Relaxed structures: P63/mmc Co(0001) on F-43m NiMnSb(111)

3 cells of Co(0001) on 1 of NiMnSb(111), with [01-10] along [01-1]; the film is strained by −2.9% and −2.9% in the plane and +3.2% along its normal. The learned potential PET-MAD placed the film on the substrate, for up to three pairs of terminations. DFT then relaxed up to 6 Å on each side of the interface, with the rest of the substrate held and the rest of the film rigid, and the same atoms of each slab alone.

The interface (18 Co, 4 Mn, 4 Ni and 4 Sb atoms), relaxed in r2SCAN+rVV10:
30
Lattice="4.1483 0 0 -2.0741 3.5925 0 0 0 38.4" pbc="T T F"
Sb 0 2.395 7.199
Ni 2.074 1.198 8.045
Mn 0 0 8.892
Sb 2.074 1.198 10.586
Ni 0 0 11.432
Mn 0 2.395 12.279
Sb 0 0 13.973
Ni 0.001 2.396 14.843
Mn 2.079 1.197 15.729
Sb 0.018 2.389 17.382
Ni 2.095 1.191 18.458
Mn -2.054 3.586 18.803
Co -0.695 1.228 20.794
Co 1.384 2.328 20.786
Co -0.608 3.579 20.788
Co 2.105 1.179 22.846
Co -2.043 3.573 22.75
Co 0.032 2.377 22.918
Co -0.658 1.169 24.874
Co 1.424 2.379 24.879
Co -0.666 3.578 24.877
Co 2.107 1.177 26.924
Co 0.033 2.374 26.924
Co -2.041 3.571 26.924
Co -0.659 1.177 28.989
Co 1.416 2.374 28.989
Co -0.659 3.571 28.989
Co 2.107 1.177 31.054
Co 0.033 2.374 31.054
Co -2.041 3.571 31.054

The slab of F-43m NiMnSb(111) alone (4 Mn, 4 Ni and 4 Sb atoms), relaxed in r2SCAN+rVV10:
12
Lattice="4.1483 0 0 -2.0741 3.5925 0 0 0 25.6" pbc="T T F"
Sb 0 2.395 6.873
Ni 2.074 1.198 7.719
Mn 0 0 8.566
Sb 2.074 1.198 10.26
Ni 0 0 11.107
Mn 0 2.395 11.953
Sb 0 0 13.647
Ni -0.003 2.397 14.512
Mn 2.07 1.199 15.342
Sb -0.001 2.395 17.078
Ni 2.071 1.199 17.844
Mn 4.145 0.002 18.637

The strained slab of P63/mmc Co(0001) alone (18 Co atoms), relaxed in r2SCAN+rVV10:
18
Lattice="4.1483 0 0 -2.0741 3.5925 0 0 0 24" pbc="T T F"
Co -0.649 1.165 6.966
Co 1.425 2.362 6.966
Co -0.649 3.56 6.966
Co 2.118 1.168 8.932
Co 0.044 2.365 8.932
Co -2.03 3.563 8.932
Co -0.651 1.162 11.024
Co 1.423 2.36 11.025
Co -0.651 3.557 11.024
Co 2.115 1.163 13.032
Co 0.041 2.36 13.032
Co -2.033 3.558 13.032
Co -0.65 1.163 15.097
Co 1.424 2.36 15.097
Co -0.65 3.558 15.097
Co 2.115 1.163 17.162
Co 0.041 2.36 17.162
Co -2.033 3.558 17.162
